Relaxed structures: P21/m PbTi3O7(101) on R-3m RbDyS2(11-20)

2 cells of PbTi3O7(101) on 2 of RbDyS2(11-20), with [010] along [1-10-1]; the film is strained by +4.5% and +0.2% in the plane and −1.4% along its normal. The learned potential PET-MAD placed the film on the substrate, for up to three pairs of terminations. DFT then relaxed up to 6 Å on each side of the interface, with the rest of the substrate held and the rest of the film rigid, and the same atoms of each slab alone.

The interface (18 Dy, 112 O, 16 Pb, 18 Rb, 36 S and 48 Ti atoms), relaxed in r2SCAN+rVV10:
248
Lattice="2.3332 7.609 0 -11.6662 7.609 0 0 0 53.76" pbc="T T F"
Rb 0.001 0.002 7.185
Rb -4.666 7.611 7.185
S -7.172 5.214 7.467
S -0.172 5.214 7.467
S -9.156 10.01 7.466
S -2.156 10.01 7.466
Dy -2.331 3.808 7.882
Dy -6.998 11.417 7.882
Dy -5.832 3.807 9.389
Dy 1.168 3.807 9.389
Rb -8.165 7.611 9.435
Rb -1.165 7.611 9.435
S -1.114 2.25 9.573
S -3.55 5.363 9.572
S -5.781 9.859 9.573
S -8.217 12.972 9.572
S -7.006 5.255 11.546
S -0.007 5.255 11.546
S -9.324 9.963 11.545
S -2.324 9.963 11.545
Dy -2.333 3.806 11.625
Rb -11.663 7.608 11.585
Rb -4.663 7.608 11.585
Dy -6.999 11.415 11.625
S -1.167 2.333 13.586
Dy -5.833 3.805 13.586
Dy 1.167 3.805 13.586
S -3.5 5.276 13.586
Rb -8.166 7.609 13.586
Rb -1.167 7.609 13.586
S -5.833 9.942 13.586
S -8.166 12.885 13.586
Rb 0 0 15.606
Dy -2.333 3.804 15.606
S -7 5.276 15.606
S 0 5.276 15.606
Rb -4.667 7.609 15.606
S -9.333 9.942 15.606
S -2.333 9.942 15.606
Dy -7 11.414 15.606
S -1.167 2.333 17.627
Dy -5.833 3.805 17.627
Dy 1.167 3.805 17.627
S -3.5 5.276 17.627
Rb -8.166 7.609 17.627
Rb -1.167 7.609 17.627
S -5.833 9.942 17.627
S -8.166 12.885 17.627
Dy -2.349 3.792 19.638
S -7.017 5.28 19.629
Rb -4.651 7.615 19.619
Dy -6.988 11.425 19.567
Rb -0.045 0.034 19.656
S 0.021 5.277 19.691
S -9.315 9.943 19.662
S -2.344 9.928 19.662
S -3.574 5.311 21.521
S -5.837 9.917 21.623
S -8.166 12.939 21.625
S -1.12 2.388 21.669
Dy -5.824 3.841 21.717
Rb -8.155 7.606 21.728
Dy -10.488 11.41 21.688
Rb -1.177 7.576 22.059
Dy -6.935 11.469 23.362
Dy -2.358 4.007 23.581
S -7.138 5.237 23.679
S -2.32 10.06 23.697
Rb -4.888 7.559 23.843
Rb -11.578 7.762 23.809
S -9.108 9.963 23.83
S 0.254 5.162 23.851
O -2.483 6.122 24.297
O -1.898 2.126 24.908
Pb 0.847 3.291 25.734
Ti -3.344 2.201 25.875
O -3.219 4.219 25.916
Ti -2.414 6.175 26.02
O -1.983 8.08 26.143
O -4.119 6.652 26.52
O -10.755 8.215 26.643
O -9.391 12.529 26.639
O -2.944 10.424 26.741
O -5.535 9.083 26.782
Ti -4.905 4.673 26.868
Ti -3.682 8.69 26.929
O -6.635 5.306 27.007
Pb 1.302 6.976 27.014
O -1.102 5.646 27.47
O -2.381 1.884 27.575
O -8.014 7.707 27.697
O -6.812 11.531 27.661
Ti -7.039 9.461 27.782
Ti -8.177 5.726 27.889
O -8.944 10.068 27.955
Ti -9.845 8.31 28.148
Ti -8.556 12.09 28.188
O -7.733 13.845 28.31
O -4.294 4.675 28.519
O -3.309 8.412 28.606
O -0.092 1.147 29.117
O 1.112 5.121 29.133
Ti -1.873 1.771 29.241
Ti -0.725 5.5 29.203
O -6.469 9.336 29.448
O -7.6 5.522 29.549
O -1.494 3.72 29.701
O -0.344 7.536 29.683
Pb -5.484 6.931 29.862
Pb -4.333 10.729 29.884
O -2.502 6.138 29.963
O -1.376 9.952 29.981
Ti -3.445 4.174 30.137
Ti -2.252 7.973 30.149
O -9.514 8.217 30.177
O -8.384 11.851 30.164
O -5.004 4.743 30.99
O -3.835 8.542 31.016
Ti -11.095 8.514 31.055
Ti -9.928 12.319 31.055
O 0.875 3.034 31.214
O 2.042 6.838 31.214
O -1.337 1.608 31.445
O -0.17 5.412 31.445
Pb -8.875 5.88 31.41
Pb -7.709 9.685 31.41
O -6.823 7.372 31.722
O -5.657 11.177 31.722
Ti -0.957 3.527 31.878
Ti 0.209 7.331 31.878
O -2.783 4.124 32.032
O -1.617 7.929 32.032
O -10.147 8.37 32.736
O -8.98 12.174 32.736
Ti -4.559 4.66 32.903
O -4.288 6.619 32.931
Ti -3.392 8.465 32.903
O -3.121 10.424 32.931
O -6.387 5.175 33.392
Ti -6.098 7.199 33.422
O -5.22 8.979 33.392
Ti -4.931 11.004 33.422
O -0.523 3.439 33.589
O 0.643 7.243 33.589
O -7.88 7.687 34.294
O -6.713 11.491 34.294
Ti -9.714 8.28 34.446
Ti -8.547 12.084 34.446
O -3.85 4.425 34.604
O -2.683 8.229 34.604
Pb -2.954 2.145 34.914
Pb -1.788 5.949 34.914
O -9.335 10.2 34.877
O -8.168 14.005 34.877
O 0.124 1.163 35.112
O 1.29 4.968 35.112
Ti 0.424 3.284 35.268
Ti 1.591 7.089 35.268
O -5.669 7.055 35.358
O -4.502 10.859 35.358
O -1.161 3.592 36.125
O 0.005 7.396 36.125
Ti -7.254 7.375 36.212
Ti -6.087 11.18 36.212
O -8.116 5.699 36.371
O -6.95 9.504 36.371
Pb -5.034 4.742 36.567
O -9.162 8.078 36.601
Pb -3.867 8.546 36.567
O -7.995 11.883 36.601
O -2.982 6.233 36.879
O -1.815 10.038 36.879
Ti -8.782 9.997 37.035
Ti -7.616 13.802 37.035
O -10.608 10.595 37.188
O -9.442 14.399 37.188
O -6.306 7.231 37.893
O -5.139 11.035 37.893
O -1.613 1.676 38.088
Ti -0.718 3.521 38.06
O -0.447 5.48 38.088
Ti 0.449 7.326 38.06
O -2.545 4.036 38.549
O -1.379 7.84 38.549
Ti -3.423 2.256 38.579
Ti -2.257 6.061 38.579
O -8.348 9.909 38.746
O -7.181 13.713 38.746
O -4.039 6.548 39.45
O -2.872 10.352 39.45
Ti -5.873 7.141 39.603
Ti -4.706 10.945 39.603
O -0.009 3.286 39.761
O 1.158 7.09 39.761
O -6.66 5.257 40.034
O -5.493 9.061 40.034
Pb -10.779 8.615 40.071
Pb -9.613 12.419 40.071
O -7.701 7.633 40.269
O -6.534 11.438 40.269
Ti -8.568 5.95 40.425
Ti -7.401 9.755 40.425
O -2.994 2.112 40.515
O -1.828 5.916 40.515
O -8.936 10.12 41.326
O -7.769 13.925 41.326
Ti -3.435 6.248 41.377
Ti -2.268 10.053 41.377
O -4.265 4.581 41.518
O -3.098 8.386 41.518
Pb -1.315 3.625 41.646
Pb -0.148 7.43 41.646
O -5.325 6.946 41.757
O -4.158 10.75 41.757
O -0.333 1.341 41.984
O 0.833 5.146 41.984
Ti -6.167 5.101 42.154
Ti -5 8.906 42.154
O -7.9 5.639 42.321
O -6.733 9.443 42.321
O -2.421 6.099 42.995
O -1.254 9.904 42.995
O -9.516 8.199 43.407
Ti -8.559 10.056 43.383
O -8.349 12.004 43.407
Ti -7.393 13.861 43.383
Ti 0.258 1.16 43.656
Ti 1.424 4.965 43.656
O -10.422 10.556 43.828
O -9.255 14.36 43.828
O -5.757 4.914 43.91
O -4.59 8.719 43.91
O -1.28 1.604 44.587
O -0.114 5.409 44.587
Ti -3.066 2.175 44.676
Ti -1.899 5.979 44.676
O -8.785 5.939 44.852
O -7.618 9.743 44.852
O -2.726 4.071 45.092
O -1.56 7.876 45.092
Ti -4.617 4.741 45.405
Pb -6.546 7.857 45.391
Ti -3.45 8.545 45.405
Pb -5.38 11.662 45.391
O -3.672 6.438 45.455
O -2.505 10.242 45.455
O -5.883 4.965 46.568
O -4.716 8.77 46.568

The strained slab of P21/m PbTi3O7(101) alone (112 O, 16 Pb and 48 Ti atoms), relaxed in r2SCAN+rVV10:
176
Lattice="2.3332 7.609 0 -11.6662 7.609 0 0 0 35.84" pbc="T T F"
O -2.115 1.927 7.086
O -0.949 5.732 7.086
O -3.145 4.252 8.223
O -1.979 8.057 8.223
Pb -0.262 2.805 8.276
Ti -2.196 5.951 8.259
Pb 0.904 6.612 8.274
Ti -1.03 9.756 8.259
O -4.082 6.619 8.585
O -2.916 10.424 8.585
O -10.888 8.525 8.825
O -9.721 12.331 8.825
Ti -4.913 4.702 8.992
Ti -3.746 8.506 8.992
O -6.698 5.271 9.082
O -5.531 9.076 9.082
O -2.204 1.961 9.744
O -1.037 5.766 9.743
O -8.079 7.715 9.82
O -6.913 11.52 9.82
Ti -8.254 5.695 9.994
Ti -7.087 9.5 9.994
Ti -9.927 8.212 10.289
O -8.973 10.069 10.262
Ti -8.761 12.017 10.289
O -7.806 13.873 10.263
O -4.392 4.615 10.681
O -3.225 8.42 10.681
O -0.084 1.231 11.348
O 1.083 5.035 11.348
Ti -1.835 1.726 11.509
Ti -0.668 5.531 11.508
O -7.658 5.526 11.664
O -6.492 9.331 11.664
O -1.489 3.739 11.901
O -0.322 7.543 11.901
Pb -5.549 6.927 12.008
Pb -4.382 10.731 12.008
O -2.528 6.145 12.139
O -1.361 9.95 12.139
Ti -3.459 4.189 12.296
Ti -2.292 7.993 12.296
O -9.547 8.136 12.33
O -8.381 11.94 12.33
O -5.003 4.745 13.165
Ti -11.088 8.516 13.234
O -3.837 8.55 13.164
Ti -9.921 12.32 13.234
O 0.883 3.035 13.393
O 2.049 6.84 13.393
O -1.329 1.61 13.624
O -0.163 5.414 13.624
Pb -8.868 5.882 13.59
Pb -7.701 9.687 13.59
O -6.816 7.374 13.901
O -5.649 11.178 13.901
Ti -0.95 3.529 14.057
Ti 0.217 7.333 14.057
O -2.776 4.126 14.211
O -1.609 7.931 14.211
O -10.139 8.371 14.915
O -8.973 12.176 14.915
Ti -4.551 4.662 15.082
O -4.28 6.621 15.11
Ti -3.385 8.466 15.082
O -3.114 10.425 15.11
O -6.379 5.176 15.571
Ti -6.091 7.201 15.601
O -5.213 8.981 15.571
Ti -4.924 11.006 15.601
O -0.516 3.441 15.769
O 0.651 7.245 15.769
O -7.873 7.689 16.473
O -6.706 11.493 16.473
Ti -9.707 8.281 16.625
Ti -8.54 12.086 16.625
O -3.842 4.426 16.783
O -2.676 8.231 16.783
Pb -2.947 2.146 17.093
Pb -1.78 5.951 17.093
O -9.327 10.202 17.056
O -8.161 14.006 17.056
O 0.131 1.165 17.291
O 1.298 4.97 17.291
Ti 0.431 3.286 17.447
Ti 1.598 7.091 17.447
O -5.662 7.057 17.537
O -4.495 10.861 17.537
O -1.154 3.594 18.304
O 0.013 7.398 18.304
Ti -7.246 7.377 18.391
Ti -6.08 11.181 18.391
O -8.109 5.701 18.55
O -6.942 9.506 18.55
Pb -5.027 4.743 18.746
Pb -3.86 8.548 18.746
O -9.154 8.08 18.781
O -7.987 11.884 18.781
O -2.975 6.235 19.058
O -1.808 10.04 19.058
Ti -8.775 9.999 19.214
Ti -7.608 13.803 19.214
O -10.601 10.596 19.367
O -9.434 14.401 19.367
O -6.298 7.233 20.072
O -5.132 11.037 20.072
Ti -0.71 3.523 20.239
Ti 0.456 7.328 20.239
O -1.606 1.678 20.267
O -0.439 5.482 20.267
O -2.538 4.038 20.728
O -1.371 7.842 20.728
Ti -3.416 2.258 20.758
Ti -2.249 6.062 20.758
O -8.341 9.911 20.925
O -7.174 13.715 20.925
O -4.032 6.55 21.629
O -2.865 10.354 21.629
Ti -5.865 7.143 21.782
Ti -4.699 10.947 21.782
O -0.001 3.288 21.94
O 1.165 7.092 21.94
O -6.653 5.258 22.213
O -5.486 9.063 22.213
Pb -10.772 8.617 22.25
Pb -9.605 12.421 22.25
O -7.694 7.635 22.448
O -6.527 11.44 22.448
Ti -8.56 5.952 22.604
Ti -7.394 9.756 22.604
O -2.987 2.113 22.694
O -1.82 5.918 22.694
O -8.929 10.122 23.505
O -7.762 13.926 23.505
Ti -3.427 6.25 23.556
Ti -2.261 10.055 23.556
O -4.258 4.583 23.697
O -3.091 8.388 23.697
Pb -1.307 3.627 23.825
Pb -0.141 7.431 23.825
O -5.318 6.948 23.936
O -4.151 10.752 23.936
O -0.326 1.343 24.163
O 0.841 5.148 24.163
Ti -6.159 5.103 24.333
Ti -4.993 8.908 24.333
O -7.892 5.641 24.5
O -6.726 9.445 24.5
O -2.414 6.101 25.174
O -1.247 9.906 25.174
O -9.508 8.201 25.586
Ti -8.552 10.058 25.562
O -8.342 12.005 25.586
Ti -7.385 13.862 25.562
Ti 0.265 1.162 25.835
Ti 1.432 4.966 25.835
O -10.415 10.557 26.007
O -9.248 14.362 26.007
O -5.749 4.916 26.09
O -4.582 8.72 26.09
O -1.273 1.606 26.766
O -0.106 5.41 26.766
Ti -3.058 2.177 26.855
Ti -1.892 5.981 26.855
O -8.777 5.94 27.031
O -7.611 9.745 27.031
O -2.719 4.073 27.271
O -1.552 7.878 27.271
Ti -4.609 4.742 27.584
O -3.665 6.44 27.634
Pb -6.539 7.859 27.57
Ti -3.443 8.547 27.584
O -2.498 10.244 27.634
Pb -5.372 11.664 27.57
O -5.875 4.967 28.747
O -4.709 8.772 28.747
